Relaxed structures: amorphous Mg0.8Tb0.2O1.1 on 4H-SiC

The learned potential PET-MAD made the insulator by melting and quenching. DFT then relaxed each cell, the stacks only partly.

A periodic stack with two interfaces, and hydrogen caps where the channel is cut (C120H24Mg40O67Si120Tb10), relaxed in r2SCAN:
381
Lattice="9.2284 5.328 0 -9.2284 5.328 0 0 0 44.0209" pbc="T T T"
Si -6.142 5.353 0.03
Si 4.531 8.01 0.026
Si -0.011 5.332 0.068
C 6.128 7.094 0.52
C 0.004 1.761 0.621
C 3.08 1.79 0.621
C -1.558 4.419 0.629
C 1.533 4.433 0.641
C 4.597 4.417 0.592
C -7.701 4.454 0.604
C -3.095 7.073 0.578
C -0.028 7.119 0.642
C 3.033 7.099 0.636
C -1.554 9.752 0.582
C -4.633 4.433 0.65
Si 0.004 1.773 2.51
Si 3.08 1.782 2.509
Si -7.693 4.444 2.506
Si -4.616 4.439 2.526
Si -1.544 4.434 2.512
Si 1.541 4.436 2.515
Si 4.611 4.431 2.499
Si -3.08 7.096 2.491
Si -0.006 7.111 2.516
Si 3.065 7.103 2.517
Si 6.148 7.1 2.483
Si -1.54 9.763 2.498
C -1.538 0.888 3.142
C 1.538 0.888 3.142
C -6.152 3.552 3.142
C -3.076 3.552 3.142
C 0 3.552 3.142
C 3.076 3.552 3.142
C 6.152 3.552 3.142
C -4.614 6.216 3.142
C -1.538 6.216 3.142
C 1.538 6.216 3.142
C 4.614 6.216 3.142
C 0 8.88 3.142
Si -1.538 0.888 5.036
Si 1.538 0.888 5.036
Si -6.152 3.552 5.036
Si -3.076 3.552 5.036
Si 0 3.552 5.036
Si 3.076 3.552 5.036
Si 6.152 3.552 5.036
Si -4.614 6.216 5.036
Si -1.538 6.216 5.036
Si 1.538 6.216 5.036
Si 4.614 6.216 5.036
Si 0 8.88 5.036
C -3.076 1.776 5.666
C 0 1.776 5.666
C 3.076 1.776 5.666
C -7.69 4.44 5.666
C -4.614 4.44 5.666
C -1.538 4.44 5.666
C 1.538 4.44 5.666
C 4.614 4.44 5.666
C 7.69 4.44 5.666
C -3.076 7.104 5.666
C 0 7.104 5.666
C 3.076 7.104 5.666
Si -3.076 1.776 7.554
Si 0 1.776 7.554
Si 3.076 1.776 7.554
Si -7.69 4.44 7.554
Si -4.614 4.44 7.554
Si -1.538 4.44 7.554
Si 1.538 4.44 7.554
Si 4.614 4.44 7.554
Si 7.69 4.44 7.554
Si -3.076 7.104 7.554
Si 0 7.104 7.554
Si 3.076 7.104 7.554
C 0 0 8.178
C -4.614 2.664 8.178
C -1.538 2.664 8.178
C 1.538 2.664 8.178
C 4.614 2.664 8.178
C -6.152 5.328 8.178
C -3.076 5.328 8.178
C 0 5.328 8.178
C 3.076 5.328 8.178
C 6.152 5.328 8.178
C -1.538 7.992 8.178
C 1.538 7.992 8.178
Si 0 0 10.071
Si -4.614 2.664 10.071
Si -1.538 2.664 10.071
Si 1.538 2.664 10.071
Si 4.614 2.664 10.071
Si -6.152 5.328 10.071
Si -3.076 5.328 10.071
Si 0 5.328 10.071
Si 3.076 5.328 10.071
Si 6.152 5.328 10.071
Si -1.538 7.992 10.071
Si 1.538 7.992 10.071
C -3.076 1.776 10.702
C 0 1.776 10.702
C 3.076 1.776 10.702
C -7.69 4.44 10.702
C -4.614 4.44 10.702
C -1.538 4.44 10.702
C 1.538 4.44 10.702
C 4.614 4.44 10.702
C 7.69 4.44 10.702
C -3.076 7.104 10.702
C 0 7.104 10.702
C 3.076 7.104 10.702
H -3.076 1.776 11.772
H 0 1.776 11.772
H 3.076 1.776 11.772
H -7.69 4.44 11.772
H -4.614 4.44 11.772
H -1.538 4.44 11.772
H 1.538 4.44 11.772
H 4.614 4.44 11.772
H 7.69 4.44 11.772
H -3.076 7.104 11.772
H 0 7.104 11.772
H 3.076 7.104 11.772
H -3.076 1.776 15.632
H 0 1.776 15.632
H 3.076 1.776 15.632
H -7.69 4.44 15.632
H -4.614 4.44 15.632
H -1.538 4.44 15.632
H 1.538 4.44 15.632
H 4.614 4.44 15.632
H 7.69 4.44 15.632
H -3.076 7.104 15.632
H 0 7.104 15.632
H 3.076 7.104 15.632
C -3.076 1.776 16.702
C 0 1.776 16.702
C 3.076 1.776 16.702
C -7.69 4.44 16.702
C -4.614 4.44 16.702
C -1.538 4.44 16.702
C 1.538 4.44 16.702
C 4.614 4.44 16.702
C 7.69 4.44 16.702
C -3.076 7.104 16.702
C 0 7.104 16.702
C 3.076 7.104 16.702
Si 0 0 17.333
Si -4.614 2.664 17.333
Si -1.538 2.664 17.333
Si 1.538 2.664 17.333
Si 4.614 2.664 17.333
Si -6.152 5.328 17.333
Si -3.076 5.328 17.333
Si 0 5.328 17.333
Si 3.076 5.328 17.333
Si 6.152 5.328 17.333
Si -1.538 7.992 17.333
Si 1.538 7.992 17.333
C 0 0 19.227
C -4.614 2.664 19.227
C -1.538 2.664 19.227
C 1.538 2.664 19.227
C 4.614 2.664 19.227
C -6.152 5.328 19.227
C -3.076 5.328 19.227
C 0 5.328 19.227
C 3.076 5.328 19.227
C 6.152 5.328 19.227
C -1.538 7.992 19.227
C 1.538 7.992 19.227
Si -3.076 1.776 19.85
Si 0 1.776 19.85
Si 3.076 1.776 19.85
Si -7.69 4.44 19.85
Si -4.614 4.44 19.85
Si -1.538 4.44 19.85
Si 1.538 4.44 19.85
Si 4.614 4.44 19.85
Si 7.69 4.44 19.85
Si -3.076 7.104 19.85
Si 0 7.104 19.85
Si 3.076 7.104 19.85
C -3.076 1.776 21.738
C 0 1.776 21.738
C 3.076 1.776 21.738
C -7.69 4.44 21.738
C -4.614 4.44 21.738
C -1.538 4.44 21.738
C 1.538 4.44 21.738
C 4.614 4.44 21.738
C 7.69 4.44 21.738
C -3.076 7.104 21.738
C 0 7.104 21.738
C 3.076 7.104 21.738
Si -1.538 0.888 22.369
Si 1.538 0.888 22.369
Si -6.152 3.552 22.369
Si -3.076 3.552 22.369
Si 0 3.552 22.369
Si 3.076 3.552 22.369
Si 6.152 3.552 22.369
Si -4.614 6.216 22.369
Si -1.538 6.216 22.369
Si 1.538 6.216 22.369
Si 4.614 6.216 22.369
Si 0 8.88 22.369
C -1.538 0.888 24.262
C 1.538 0.888 24.262
C -6.152 3.552 24.262
C -3.076 3.552 24.262
C 0 3.552 24.262
C 3.076 3.552 24.262
C 6.152 3.552 24.262
C -4.614 6.216 24.262
C -1.538 6.216 24.262
C 1.538 6.216 24.262
C 4.614 6.216 24.262
C 0 8.88 24.262
Si -3.066 1.777 24.919
Si -0.006 1.777 24.901
Si 3.078 1.777 24.89
Si -7.689 4.439 24.894
Si -4.606 4.44 24.891
Si -1.536 4.435 24.907
Si 1.541 4.441 24.885
Si 4.618 4.443 24.902
Si 7.689 4.444 24.91
Si -3.067 7.101 24.894
Si 0.002 7.105 24.894
Si 3.075 7.101 24.889
C -3.049 1.789 26.834
C -0.001 1.779 26.795
C 3.093 1.785 26.781
C -7.671 4.444 26.794
C -4.585 4.443 26.789
C -1.521 4.434 26.813
C 1.549 4.443 26.762
C 4.632 4.448 26.803
C 7.697 4.454 26.816
C -3.042 7.099 26.784
C 0.015 7.111 26.779
C 3.083 7.1 26.776
Si 0.017 0.011 27.405
Si 1.535 2.671 27.383
Si -6.117 5.339 27.383
Si -3.043 5.334 27.413
Si 0.021 5.334 27.395
Si 3.079 5.321 27.398
Si -4.575 7.988 27.384
Si -1.507 8 27.441
Si 1.548 7.986 27.407
Si 4.618 7.984 27.389
Si -1.504 2.674 27.526
Si 6.158 5.346 27.478
O 1.494 2.677 29.011
O -6.071 5.262 29.031
O 0.055 5.358 29.027
O -4.51 7.932 29.015
O 4.57 7.96 29.035
O -9.168 5.332 29.074
O -3.006 5.326 29.107
O 3.044 5.337 29.064
O 6.133 5.396 29.132
O 1.549 7.986 29.063
O -1.529 8.052 29.071
O -1.377 2.753 29.187
Mg -7.6 4.422 29.855
Mg 1.476 6.249 29.965
Mg -1.301 4.547 30.103
Mg 7.623 4.511 30.093
Mg 4.628 6.273 30.135
Mg -3.012 7.228 30.173
Mg 0.172 1.78 30.307
Tb 3.125 3.18 30.352
Tb -4.564 4.319 30.36
O 1.842 1.855 31.54
O -2.352 8.614 31.498
O -6.686 4.262 31.635
O 3.849 5.1 31.574
O 8.551 5.668 31.568
O -1.816 5.796 31.601
O -4.555 6.914 31.622
O -4.072 2.487 31.726
O 0.918 6.209 31.834
Mg -0.701 7.501 31.865
O -0.574 3.159 32.277
Mg -6.073 6.017 32.528
Tb -2.175 1.598 32.612
Mg 0.712 10.17 32.731
Tb 5.097 3.707 32.841
Mg -5.555 3.212 32.935
Mg -0.501 4.997 33.017
Mg 2.447 5.67 33.014
Mg -3.164 6.103 32.959
Mg 1.169 2.533 33.262
O -0.111 8.557 33.448
O -4.57 4.836 33.572
O 2.889 3.809 33.796
O 6.405 4.989 34.006
O -7.428 5.92 33.977
O 2.941 7.425 34.335
O -3.277 7.585 34.306
O -1.952 5.193 34.496
O 0.777 5.642 34.582
O -2.438 2.145 34.731
Mg -1.686 8.746 34.657
Mg -3.256 3.814 34.758
Mg 0.956 7.6 34.754
O 0.662 2.768 35.232
Mg 1.931 4.269 35.429
Mg 5.893 5.966 35.624
Mg 1.857 1.32 35.74
Tb -4.159 6.224 35.77
Mg -0.959 1.962 36.03
Mg 3.648 7.927 36.131
O -0.495 8.066 36.248
Tb -0.705 5.387 36.268
O -4.334 4.119 36.365
O 7.316 5.572 36.876
O -5.751 7.01 37.067
O 4.6 6.419 37.152
O 0.841 0.844 37.316
O -1.134 3.456 37.284
O 1.599 4.617 37.319
O -2.614 6.346 37.265
Mg -0.312 9.878 37.297
O 2.513 8.561 37.552
Mg 0.865 2.925 38.023
Mg -1.701 7.688 38.369
Tb -6.593 5.333 38.521
Mg 5.975 5.443 38.459
Mg -4.726 7.794 38.728
Mg 2.862 5.135 38.763
Mg -3.096 5.185 38.795
Mg 4.215 7.808 38.754
Mg -1.69 2.583 38.879
Mg 1.413 7.961 38.993
O -0.242 8.902 39.05
O 6.115 3.548 39.191
O -3.397 3.393 39.579
O -0.051 3.106 39.752
O 3.236 3.45 39.783
O -4.662 6.068 39.771
O 7.345 6.186 39.796
O -1.756 6.264 39.809
O 1.663 6.286 39.795
O 4.447 6.117 39.907
O 2.933 8.855 40.121
O -7.631 6.068 40.232
Tb -0.018 5.134 40.514
Tb -1.434 9.58 40.822
Mg 0.187 1.822 41.236
Mg 2.988 1.887 41.209
Mg 4.318 4.426 41.21
Mg -4.75 4.486 41.214
Tb -3.159 1.854 41.322
Mg -2.997 6.826 41.345
Mg 2.801 7.045 41.329
Mg -7.533 4.516 41.495
O -3.215 5.187 42.344
O 6.086 5.168 42.285
O -4.605 7.963 42.261
O -1.681 7.968 42.325
O -0.026 10.624 42.313
O -1.384 2.572 42.357
O 1.573 2.619 42.38
O -6.075 5.419 42.401
O 3.116 5.407 42.387
O 1.486 8.089 42.378
O 4.377 8.089 42.382
O -0.031 5.395 42.51
Si -1.498 2.663 44.001
Si 1.539 2.671 44.002
Si -3.097 5.274 43.987
Si 3.047 5.328 44.011
Si 6.124 5.271 43.979
Si 9.21 5.324 44.004
Si -4.621 7.972 43.955
Si -1.562 7.958 43.976
Si 1.491 7.995 44.011
